Relaxed structures from a DFT study of these cases:
- trimethylaluminium adsorbed on a full inhibitor layer of bis(dimethylamino)dimethylsilane (bound by SiMe2(NMe2)2 + H* → SiC4H12N* + C2H7N; 2.1 per nm²) on amorphous SiO2 with 4.1 OH per nm²
- the reaction O-H* + AlMe3 → O-AlMe2* + CH4 (AlMe3 = trimethylaluminium) at a full inhibitor layer of bis(dimethylamino)dimethylsilane (bound by SiMe2(NMe2)2 + H* → SiC4H12N* + C2H7N; 2.1 per nm²) on amorphous SiO2 with 4.1 OH per nm²
- the reaction O-[C4H12NSi]* + AlMe3 → O-AlMe2* + [C4H12NSi]Me (AlMe3 = trimethylaluminium) at a full inhibitor layer of bis(dimethylamino)dimethylsilane (bound by SiMe2(NMe2)2 + H* → SiC4H12N* + C2H7N; 2.1 per nm²) on amorphous SiO2 with 4.1 OH per nm²
- trimethylaluminium adsorbed on a full inhibitor layer of bis(dimethylamino)dimethylsilane (bound by SiMe2(NMe2)2 + H* → SiC4H12N* + C2H7N; 2.1 per nm²), less one molecule per cell, on amorphous SiO2 with 4.1 OH per nm²
- the reaction O-H* + AlMe3 → O-AlMe2* + CH4 (AlMe3 = trimethylaluminium) at a full inhibitor layer of bis(dimethylamino)dimethylsilane (bound by SiMe2(NMe2)2 + H* → SiC4H12N* + C2H7N; 2.1 per nm²), less one molecule per cell, on amorphous SiO2 with 4.1 OH per nm²
- the reaction O-[C4H12NSi]* + AlMe3 → O-AlMe2* + [C4H12NSi]Me (AlMe3 = trimethylaluminium) at a full inhibitor layer of bis(dimethylamino)dimethylsilane (bound by SiMe2(NMe2)2 + H* → SiC4H12N* + C2H7N; 2.1 per nm²), less one molecule per cell, on amorphous SiO2 with 4.1 OH per nm²

They can include metastable forms and reference structures, such as a clean host or a free molecule. Learned potentials proposed many of the starting structures, and made any amorphous part.

A slab (AlC11H43N2O60Si31), relaxed in r2SCAN+rVV10 with the first 34 atoms held:
148
Lattice="12.0481 0 0 -0.1842 12.0409 0 0 0 27.5" pbc="T T F"
H 6.495 8.504 6
H 1.397 2.37 6.221
H 5.891 4.253 6.189
H 11.44 11.547 6.235
O 0.269 11.591 6.618
O 0.771 2.226 6.933
O 8.161 3.645 7.092
H 10.633 4.226 7.212
Si 6.606 3.958 7.436
Si 6.571 8.685 7.449
Si 0.771 0.764 7.654
O 7.192 10.182 7.743
H 2.94 4.14 7.884
Si 9.444 3.98 8.027
O 5.941 2.668 8.148
O 7.549 7.546 8.092
O 5.076 8.57 8.086
O 2.237 0.405 8.21
O 6.488 5.182 8.481
O 9.145 0.083 8.704
O 11.695 0.874 8.784
O 9.067 5.368 8.81
O 3.884 10.753 8.875
O 9.703 2.679 8.951
Si 7.654 6.183 8.968
Si 7.948 10.878 9
Si 3.326 0.06 9.347
Si 10.2 1.178 9.301
Si 4.285 9.267 9.312
O 8.806 9.659 9.647
O 2.968 8.441 9.835
O 6.863 11.426 10.101
O 5.329 9.28 10.562
O 2.308 11.819 10.685
Si 3.01 4.296 9.333
O 3.022 5.893 9.466
O 4.473 1.161 9.66
Si 5.365 2.514 9.667
O 4.375 3.739 9.991
O 1.794 3.612 10.163
O 7.304 6.466 10.515
Si 2.859 7.022 10.576
O 6.532 2.629 10.799
O 10.354 1.104 10.901
Si 9.188 9.472 11.214
O 1.424 6.794 11.294
O 10.674 10.011 11.454
O 11.73 3.273 11.584
O 4.141 7.037 11.584
Si 1.298 3.318 11.681
O 9.007 7.963 11.739
Si 7.099 11.491 11.708
O 9.041 3.167 11.808
Si 10.454 2.352 11.942
Si 4.979 8.403 11.919
O 7.975 0.856 12.007
Si 7.604 2.424 12.003
Si 7.669 7.069 11.962
Si 2.006 0.299 12.131
O 8.159 10.346 12.111
O 1.976 1.931 12.218
O 0.313 11.836 12.323
O 6.41 7.955 12.525
O 1.7 4.576 12.661
Si 11.455 10.583 12.741
O 5.863 11.35 12.745
Si 1.172 6.119 12.751
O 3.992 9.258 12.87
O 7.982 5.916 13.026
O 0.346 9.349 13.199
O 11.697 6.166 13.307
O 2.736 11.62 13.262
O 10.748 1.772 13.414
O 7.058 2.707 13.504
H 4.73 6.001 13.839
O 1.942 7.156 13.761
O 10.404 11.157 13.857
Si 3.36 10.287 13.956
H 5.058 4.31 14.206
Si 1.152 8.49 14.312
H 7.873 10.176 14.323
Si 10.29 0.626 14.445
Si 5.938 11.291 14.404
C 4.708 5.253 14.635
Si 8.513 5.763 14.553
O 8.724 0.88 14.723
O 9.2 4.322 14.767
Si 11.263 6.562 14.847
O 9.683 6.869 14.831
Si 7.395 1.811 14.851
H 3.661 5.131 14.923
O 2.272 9.501 14.88
O 7.108 10.297 14.896
O 6.191 0.746 15.001
O 4.536 10.718 14.952
O 0.018 7.921 15.317
H 8.731 3.761 15.423
O 7.316 6.042 15.585
O 11.161 0.819 15.801
O 11.694 5.386 15.841
H 1.939 3.43 15.942
O 7.558 2.76 16.129
Si 5.767 5.789 16.053
H 5.08 8.138 16.156
H 11.295 0.05 16.357
H 0.474 2.574 16.394
H 4.256 3.297 16.45
H 6.835 3.443 16.498
H 2.345 6.368 16.743
C 1.227 3.274 16.757
C 5.227 7.345 16.894
H 10.093 3.466 17.2
N 5.89 4.416 17.169
Si 0.473 4.902 17.172
C 4.687 3.609 17.399
H 9.745 5.906 17.524
H 4.301 7.235 17.458
H 1.757 2.822 17.595
C 1.697 6.216 17.612
H 6.005 7.691 17.579
H 1.226 7.173 17.838
H 4.952 2.711 17.962
H 3.927 4.152 17.972
C 10.467 3.507 18.227
H 7.444 5.337 18.253
H 11.077 2.626 18.419
C 6.567 4.718 18.439
C 10.358 5.911 18.43
N 11.272 4.74 18.455
H 2.317 5.934 18.464
H 10.93 6.837 18.474
H 9.624 3.501 18.916
H 6.895 3.788 18.911
H 5.905 5.244 19.136
H 9.705 5.874 19.305
H 2.408 3.82 19.71
H 1.33 2.435 19.877
C 1.551 3.432 20.272
H 1.12 7.043 20.283
Al -0.018 4.641 20.397
C 0.386 6.514 20.897
H 11.542 7.149 20.949
H 10.313 2.825 21.217
H 1.917 3.273 21.294
H 9.554 4.413 21.274
C 10.505 3.886 21.409
H 0.798 6.504 21.913
H 10.732 3.964 22.479

A slab (AlC11H43N2O60Si31), relaxed in r2SCAN+rVV10 with the first 34 atoms held:
148
Lattice="12.0481 0 0 -0.1842 12.0409 0 0 0 27.5" pbc="T T F"
H 6.495 8.504 6
H 1.397 2.37 6.221
H 5.891 4.253 6.189
H 11.44 11.547 6.235
O 0.269 11.591 6.618
O 0.771 2.226 6.933
O 8.161 3.645 7.092
H 10.633 4.226 7.212
Si 6.606 3.958 7.436
Si 6.571 8.685 7.449
Si 0.771 0.764 7.654
O 7.192 10.182 7.743
H 2.94 4.14 7.884
Si 9.444 3.98 8.027
O 5.941 2.668 8.148
O 7.549 7.546 8.092
O 5.076 8.57 8.086
O 2.237 0.405 8.21
O 6.488 5.182 8.481
O 9.145 0.083 8.704
O 11.695 0.874 8.784
O 9.067 5.368 8.81
O 3.884 10.753 8.875
O 9.703 2.679 8.951
Si 7.654 6.183 8.968
Si 7.948 10.878 9
Si 3.326 0.06 9.347
Si 10.2 1.178 9.301
Si 4.285 9.267 9.312
O 8.806 9.659 9.647
O 2.968 8.441 9.835
O 6.863 11.426 10.101
O 5.329 9.28 10.562
O 2.308 11.819 10.685
Si 3.005 4.294 9.335
O 2.993 5.89 9.479
O 4.471 1.165 9.661
Si 5.364 2.517 9.668
O 4.378 3.747 9.989
O 1.797 3.59 10.162
O 7.3 6.47 10.512
Si 2.851 7.026 10.586
O 6.531 2.631 10.803
O 10.364 1.105 10.899
Si 9.196 9.474 11.213
O 1.424 6.802 11.327
O 10.685 10.004 11.458
O 11.737 3.279 11.597
O 4.143 7.037 11.582
Si 1.306 3.311 11.686
O 9.014 7.964 11.731
Si 7.105 11.491 11.708
O 9.046 3.167 11.798
Si 10.459 2.352 11.94
Si 4.981 8.403 11.919
O 7.984 0.857 12
Si 7.611 2.423 12
Si 7.673 7.076 11.954
Si 2.012 0.289 12.137
O 8.167 10.348 12.109
O 1.974 1.921 12.227
O 0.327 11.811 12.345
O 6.414 7.957 12.523
O 1.733 4.568 12.657
Si 1.198 6.108 12.782
Si 11.458 10.565 12.758
O 5.874 11.353 12.752
O 3.998 9.255 12.874
O 7.992 5.922 13.013
O 0.329 9.32 13.227
O 2.758 11.619 13.261
O 10.745 1.758 13.404
O 11.741 6.108 13.388
O 7.075 2.699 13.506
H 4.802 5.94 13.787
O 1.966 7.151 13.785
O 10.4 11.147 13.861
Si 3.371 10.285 13.961
H 5.067 4.25 14.208
Si 1.164 8.481 14.335
Si 10.3 0.618 14.448
H 7.916 10.227 14.382
Si 5.948 11.291 14.41
Si 8.545 5.755 14.528
C 4.746 5.218 14.604
O 8.73 0.856 14.732
O 9.245 4.311 14.679
O 9.701 6.87 14.83
Si 7.411 1.804 14.852
H 3.694 5.142 14.886
Si 11.277 6.549 14.908
O 2.278 9.507 14.884
O 7.112 10.292 14.906
O 6.198 0.749 15.007
O 4.549 10.713 14.957
H 8.839 3.754 15.371
O 0.055 7.896 15.361
H 1.945 3.569 15.588
O 7.357 5.999 15.579
O 11.199 0.867 15.762
H 0.59 2.529 16.028
O 11.62 5.41 15.978
Si 5.797 5.771 16.022
O 7.6 2.753 16.129
H 5.222 8.149 16.051
C 1.316 3.241 16.422
H 4.295 3.285 16.433
H 6.89 3.43 16.486
H 11.13 0.362 16.577
C 5.251 7.357 16.805
H 2.387 6.203 16.978
H 1.946 2.723 17.145
H 10.433 2.878 17.099
Si 0.493 4.721 17.145
N 5.906 4.426 17.167
H 9.571 4.42 17.296
H 4.264 7.299 17.268
C 4.717 3.598 17.387
H 5.964 7.674 17.569
C 10.151 3.652 17.812
C 1.67 6 17.78
H 4.995 2.699 17.945
H 0.51 0.964 18.034
H 3.946 4.125 17.961
H 1.17 6.943 18.008
H 7.436 5.384 18.255
N 11.364 4.256 18.429
C 6.57 4.746 18.438
H 10.591 6.251 18.522
H 10.878 0.848 18.62
H 9.531 3.203 18.59
H 2.225 5.672 18.659
C 11.91 1.086 18.906
H 6.916 3.826 18.917
H 5.894 5.262 19.131
C 10.941 5.46 19.197
H 2.574 3.321 19.482
H 0.161 0.313 19.625
Al -0.006 2.853 19.812
H 11.772 5.834 19.794
H 10.129 5.186 19.87
C 1.833 3.428 20.279
H 1.902 4.455 20.656
H 9.687 2.975 21.006
H 2.18 2.787 21.098
C 10.742 3.035 21.295
H 10.86 3.95 21.885
H 10.905 2.204 21.991

A slab (C8H34N2O60Si31), relaxed in r2SCAN+rVV10 with the first 34 atoms held:
135
Lattice="12.0481 0 0 -0.1842 12.0409 0 0 0 27.5" pbc="T T F"
H 6.495 8.504 6
H 1.397 2.37 6.221
H 5.891 4.253 6.189
H 11.44 11.547 6.235
O 0.269 11.591 6.618
O 0.771 2.226 6.933
O 8.161 3.645 7.092
H 10.633 4.226 7.212
Si 6.606 3.958 7.436
Si 6.571 8.685 7.449
Si 0.771 0.764 7.654
O 7.192 10.182 7.743
H 2.94 4.14 7.884
Si 9.444 3.98 8.027
O 5.941 2.668 8.148
O 7.549 7.546 8.092
O 5.076 8.57 8.086
O 2.237 0.405 8.21
O 6.488 5.182 8.481
O 9.145 0.083 8.704
O 11.695 0.874 8.784
O 9.067 5.368 8.81
O 3.884 10.753 8.875
O 9.703 2.679 8.951
Si 7.654 6.183 8.968
Si 7.948 10.878 9
Si 3.326 0.06 9.347
Si 10.2 1.178 9.301
Si 4.285 9.267 9.312
O 8.806 9.659 9.647
O 2.968 8.441 9.835
O 6.863 11.426 10.101
O 5.329 9.28 10.562
O 2.308 11.819 10.685
Si 3.008 4.295 9.334
O 3.014 5.892 9.471
O 4.473 1.162 9.661
Si 5.365 2.514 9.668
O 4.377 3.741 9.991
O 1.795 3.606 10.165
O 7.301 6.468 10.513
Si 2.857 7.023 10.58
O 6.533 2.627 10.801
O 10.352 1.1 10.901
Si 9.191 9.471 11.212
O 1.425 6.797 11.306
O 10.68 10.005 11.447
O 11.732 3.266 11.591
O 4.143 7.037 11.584
Si 1.299 3.317 11.685
O 9.008 7.963 11.735
Si 7.101 11.49 11.708
O 9.044 3.162 11.809
Si 10.455 2.344 11.947
Si 4.981 8.403 11.92
O 7.971 0.856 12.019
Si 7.604 2.426 12.008
Si 7.671 7.068 11.959
Si 2.008 0.298 12.131
O 8.165 10.349 12.109
O 1.978 1.929 12.223
O 0.317 11.831 12.326
O 6.413 7.954 12.525
O 1.706 4.575 12.661
Si 11.459 10.575 12.736
O 5.864 11.344 12.743
Si 1.175 6.118 12.763
O 3.996 9.257 12.874
O 7.989 5.911 13.016
O 0.35 9.346 13.201
O 11.706 6.162 13.332
O 2.74 11.62 13.262
O 10.749 1.754 13.414
O 7.057 2.715 13.507
H 4.729 5.946 13.824
O 1.952 7.157 13.767
O 10.409 11.148 13.852
Si 3.363 10.287 13.957
H 5.01 4.267 14.275
Si 1.156 8.487 14.316
H 7.866 10.151 14.318
Si 5.942 11.292 14.401
Si 10.288 0.61 14.452
Si 8.521 5.768 14.544
O 8.737 0.909 14.75
O 9.205 4.321 14.739
C 4.69 5.241 14.657
O 9.68 6.883 14.821
Si 7.396 1.825 14.857
Si 11.26 6.564 14.873
O 2.269 9.511 14.882
O 7.113 10.301 14.898
O 6.199 0.748 14.992
H 3.643 5.167 14.956
O 4.537 10.727 14.953
O 0.023 7.927 15.324
H 8.825 3.791 15.463
H 1.963 3.555 15.624
O 7.316 6.047 15.565
O 11.115 0.75 15.841
O 11.647 5.406 15.891
H 0.547 2.585 15.989
Si 5.768 5.82 16.043
H 11.706 0.037 16.083
O 7.541 2.759 16.15
H 5.171 8.2 16.072
C 1.284 3.258 16.428
H 6.839 3.444 16.485
H 4.179 3.44 16.619
C 5.232 7.41 16.826
H 2.393 6.22 16.903
Si 0.456 4.755 17.143
H 1.855 2.699 17.173
N 5.904 4.493 17.204
H 4.261 7.341 17.319
C 4.713 3.707 17.528
H 10.939 2.467 17.595
H 5.968 7.735 17.565
C 1.657 6.066 17.697
H 1.165 7.027 17.859
H 5.012 2.781 18.028
H 9.566 3.497 18.007
H 7.563 5.386 18.141
H 4.026 4.246 18.192
C 10.573 3.19 18.323
N 11.479 4.32 18.443
C 6.684 4.798 18.408
H 2.192 5.794 18.608
H 7.026 3.869 18.873
H 6.097 5.359 19.145
H 10.02 5.712 19.116
H 10.473 2.677 19.288
C 11.001 5.298 19.399
H 11.702 6.127 19.494
H 10.887 4.839 20.389
